Relaxed structures from a DFT study of ZnMe2 adsorbed on Si(111), with one H on each top Si atom

They can include metastable forms and reference structures, such as a clean host or a free molecule. Learned potentials proposed many of the starting structures, and made any amorphous part.

A slab (C2H24Si54Zn), relaxed in r2SCAN+rVV10 with the first 27 atoms held:
81
Lattice="11.531 0 0 -5.7655 9.9862 0 0 0 31" pbc="T T F"
H 1.922 1.11 5
H 5.766 1.11 5
H 9.609 1.11 5
H 0 4.438 5
H 3.844 4.438 5
H 7.687 4.438 5
H -1.922 7.767 5
H 1.922 7.767 5
H 5.766 7.767 5
Si 1.922 1.11 6.496
Si 5.766 1.11 6.496
Si 9.609 1.11 6.496
Si 0 4.438 6.496
Si 3.844 4.438 6.496
Si 7.687 4.438 6.496
Si -1.922 7.767 6.496
Si 1.922 7.767 6.496
Si 5.766 7.767 6.496
Si 0 0 7.28
Si 3.844 0 7.28
Si 7.687 0 7.28
Si -1.922 3.329 7.28
Si 1.922 3.329 7.28
Si 5.766 3.329 7.28
Si -3.844 6.657 7.28
Si 0 6.657 7.28
Si 3.844 6.657 7.28
Si 0 0 9.63
Si 3.845 -0.001 9.63
Si -1.921 3.329 9.626
Si 1.922 3.329 9.63
Si 5.766 3.329 9.627
Si -3.843 6.658 9.63
Si 0.001 6.658 9.63
Si 3.844 6.658 9.63
Si 1.922 9.985 9.63
Si 0 2.219 10.414
Si 3.846 2.219 10.415
Si 7.688 2.22 10.408
Si -1.921 5.547 10.414
Si 1.923 5.548 10.418
Si 5.766 5.547 10.414
Si -3.843 8.877 10.419
Si 0.001 8.876 10.42
Si 3.845 8.876 10.42
Si -0.005 2.221 12.766
Si 3.851 2.221 12.766
Si 7.689 2.221 12.754
Si -1.921 5.546 12.765
Si 1.923 5.548 12.77
Si 5.767 5.546 12.765
Si -3.842 8.873 12.773
Si 0.002 8.877 12.774
Si 3.844 8.877 12.774
Si 1.923 1.115 13.511
Si 5.774 1.113 13.529
Si 9.604 1.113 13.529
Si 0.001 4.438 13.53
Si 3.846 4.438 13.53
Si 7.689 4.436 13.526
Si -1.919 7.762 13.531
Si 1.924 7.766 13.536
Si 5.766 7.763 13.531
H 1.923 1.131 15.013
H 5.793 1.126 15.022
H 9.587 1.126 15.022
H 0 4.435 15.026
H 3.848 4.435 15.026
H 7.689 4.431 15.022
H -1.926 7.744 15.026
H 5.773 7.745 15.026
H 1.924 7.764 15.031
H -1.5 9.666 16.547
H 5.354 9.665 16.555
H -0.378 1.337 17.15
H 4.232 1.34 17.141
C 0.01 0.33 17.323
Zn 1.928 0.325 17.268
C 3.846 0.332 17.317
H -1.54 9.98 18.284
H 5.4 9.976 18.291

A slab (C2H24Si54Zn), relaxed in r2SCAN+rVV10 with the first 27 atoms held:
81
Lattice="11.531 0 0 -5.7655 9.9862 0 0 0 31" pbc="T T F"
H 1.922 1.11 5
H 5.766 1.11 5
H 9.609 1.11 5
H 0 4.438 5
H 3.844 4.438 5
H 7.687 4.438 5
H -1.922 7.767 5
H 1.922 7.767 5
H 5.766 7.767 5
Si 1.922 1.11 6.496
Si 5.766 1.11 6.496
Si 9.609 1.11 6.496
Si 0 4.438 6.496
Si 3.844 4.438 6.496
Si 7.687 4.438 6.496
Si -1.922 7.767 6.496
Si 1.922 7.767 6.496
Si 5.766 7.767 6.496
Si 0 0 7.28
Si 3.844 0 7.28
Si 7.687 0 7.28
Si -1.922 3.329 7.28
Si 1.922 3.329 7.28
Si 5.766 3.329 7.28
Si -3.844 6.657 7.28
Si 0 6.657 7.28
Si 3.844 6.657 7.28
Si 0.001 -0.001 9.63
Si 3.843 0.001 9.631
Si 7.688 0.001 9.628
Si -1.923 3.329 9.628
Si 1.924 3.329 9.63
Si 5.766 3.328 9.629
Si -3.842 6.658 9.629
Si 0 6.657 9.628
Si 3.844 6.657 9.628
Si 0 2.22 10.412
Si 3.846 2.219 10.422
Si 7.688 2.219 10.417
Si -1.921 5.548 10.417
Si 1.922 5.548 10.414
Si 5.768 5.547 10.412
Si -3.842 8.876 10.422
Si 0.001 8.876 10.412
Si 3.844 8.877 10.414
Si -0.004 2.222 12.762
Si 3.849 2.224 12.777
Si 7.689 2.22 12.77
Si -1.921 5.546 12.769
Si 1.923 5.549 12.764
Si 5.768 5.548 12.76
Si -3.844 8.871 12.778
Si 0.003 8.876 12.761
Si 3.845 8.876 12.765
Si 1.92 1.112 13.514
Si 5.77 1.105 13.53
Si 9.611 1.107 13.53
Si 0.004 4.439 13.53
Si 3.847 4.446 13.53
Si 7.687 4.439 13.531
Si -1.914 7.766 13.53
Si 1.923 7.767 13.527
Si 5.761 7.762 13.531
H 1.905 1.122 15.016
H 5.78 1.089 15.025
H 9.617 1.107 15.026
H 0.007 4.433 15.025
H 7.683 4.441 15.027
H 3.851 4.467 15.023
H 5.746 7.748 15.024
H -1.895 7.764 15.025
H 1.921 7.768 15.023
H -3.781 8.407 16.54
H 4.324 2.46 16.568
H 2.874 3.257 17.177
H -5.188 9.245 17.192
Zn 2.605 0.752 17.293
C 3.555 2.418 17.344
C -4.117 9.077 17.335
H 4.045 2.573 18.308
H -3.985 8.558 18.287

A slab (C2H24Si54Zn), relaxed in r2SCAN+rVV10 with the first 27 atoms held:
81
Lattice="11.531 0 0 -5.7655 9.9862 0 0 0 31" pbc="T T F"
H 1.922 1.11 5
H 5.766 1.11 5
H 9.609 1.11 5
H 0 4.438 5
H 3.844 4.438 5
H 7.687 4.438 5
H -1.922 7.767 5
H 1.922 7.767 5
H 5.766 7.767 5
Si 1.922 1.11 6.496
Si 5.766 1.11 6.496
Si 9.609 1.11 6.496
Si 0 4.438 6.496
Si 3.844 4.438 6.496
Si 7.687 4.438 6.496
Si -1.922 7.767 6.496
Si 1.922 7.767 6.496
Si 5.766 7.767 6.496
Si 0 0 7.28
Si 3.844 0 7.28
Si 7.687 0 7.28
Si -1.922 3.329 7.28
Si 1.922 3.329 7.28
Si 5.766 3.329 7.28
Si -3.844 6.657 7.28
Si 0 6.657 7.28
Si 3.844 6.657 7.28
Si 3.843 0 9.63
Si 7.688 -0.001 9.631
Si -1.922 3.328 9.629
Si 1.923 3.328 9.626
Si 5.766 3.329 9.63
Si -3.845 6.657 9.63
Si -0.001 6.657 9.626
Si 3.845 6.658 9.63
Si 5.765 9.985 9.63
Si 0.002 2.219 10.411
Si 3.844 2.219 10.415
Si 7.688 2.218 10.42
Si -1.921 5.548 10.414
Si 1.922 5.547 10.406
Si 5.767 5.547 10.421
Si -3.843 8.876 10.417
Si 0.001 8.876 10.415
Si 3.844 8.876 10.422
Si 0.004 2.22 12.76
Si 3.841 2.223 12.766
Si 7.692 2.218 12.774
Si -1.92 5.547 12.764
Si 1.921 5.546 12.752
Si 5.765 5.547 12.775
Si -3.844 8.876 12.769
Si 0.002 8.87 12.766
Si 3.844 8.876 12.777
Si 1.923 1.109 13.529
Si 5.762 1.106 13.516
Si 9.618 1.113 13.532
Si 0.003 4.438 13.524
Si 3.838 4.441 13.528
Si 7.692 4.439 13.531
Si -1.921 7.765 13.53
Si 1.922 7.757 13.527
Si 5.768 7.766 13.537
H 1.922 1.113 15.025
H 5.746 1.097 15.016
H 9.639 1.133 15.025
H 0.008 4.438 15.019
H 7.711 4.441 15.027
H 3.813 4.451 15.021
H 1.914 7.727 15.021
H -1.918 7.765 15.026
H 5.771 7.766 15.032
H 2.216 9.706 16.314
H 5.775 3.961 16.572
H 4.468 2.875 17.04
Zn 6.689 1.695 17.231
C 7.889 0.2 17.291
C 5.486 3.188 17.288
H 8.891 0.501 17.608
H 1.765 9.431 17.997
H 5.463 3.645 18.28

A slab (C2H24Si54Zn), relaxed in r2SCAN+rVV10 with the first 27 atoms held:
81
Lattice="11.531 0 0 -5.7655 9.9862 0 0 0 31" pbc="T T F"
H 1.922 1.11 5
H 5.766 1.11 5
H 9.609 1.11 5
H 0 4.438 5
H 3.844 4.438 5
H 7.687 4.438 5
H -1.922 7.767 5
H 1.922 7.767 5
H 5.766 7.767 5
Si 1.922 1.11 6.496
Si 5.766 1.11 6.496
Si 9.609 1.11 6.496
Si 0 4.438 6.496
Si 3.844 4.438 6.496
Si 7.687 4.438 6.496
Si -1.922 7.767 6.496
Si 1.922 7.767 6.496
Si 5.766 7.767 6.496
Si 0 0 7.28
Si 3.844 0 7.28
Si 7.687 0 7.28
Si -1.922 3.329 7.28
Si 1.922 3.329 7.28
Si 5.766 3.329 7.28
Si -3.844 6.657 7.28
Si 0 6.657 7.28
Si 3.844 6.657 7.28
Si 0.002 -0.001 9.629
Si 7.687 0 9.629
Si -1.921 3.328 9.629
Si 1.921 3.328 9.627
Si 5.767 3.328 9.628
Si -3.843 6.658 9.63
Si 0.001 6.659 9.63
Si 3.844 6.657 9.628
Si -1.921 9.984 9.631
Si 0.001 2.218 10.417
Si 3.844 2.219 10.41
Si 7.689 2.219 10.416
Si -1.921 5.547 10.413
Si 1.923 5.546 10.413
Si 5.767 5.546 10.414
Si -3.843 8.876 10.424
Si 0.002 8.877 10.422
Si 3.845 8.877 10.412
Si 0 2.217 12.769
Si 3.845 2.22 12.758
Si 7.69 2.219 12.768
Si -1.92 5.542 12.763
Si 1.924 5.545 12.762
Si 5.766 5.546 12.764
Si -3.846 8.876 12.78
Si 0.007 8.879 12.778
Si 3.846 8.876 12.761
Si 1.927 1.113 13.53
Si 5.765 1.117 13.529
Si 9.61 1.106 13.532
Si 0.003 4.437 13.529
Si 3.846 4.436 13.526
Si 7.688 4.438 13.529
Si -1.917 7.762 13.52
Si 1.931 7.761 13.528
Si 5.76 7.762 13.531
H 1.938 1.131 15.025
H 5.755 1.139 15.023
H 9.61 1.102 15.027
H 0.002 4.442 15.025
H 3.845 4.433 15.021
H 7.69 4.442 15.025
H -1.914 7.745 15.02
H 1.952 7.746 15.022
H 5.739 7.753 15.024
H 0.445 9.002 16.378
H -4.324 9.128 16.566
H -4.022 7.476 17.1
C -3.805 8.526 17.315
Zn -1.916 8.853 17.28
C -0.027 9.181 17.346
H 5.954 0.226 17.635
H 0.455 8.524 18.076
H -4.236 8.764 18.291
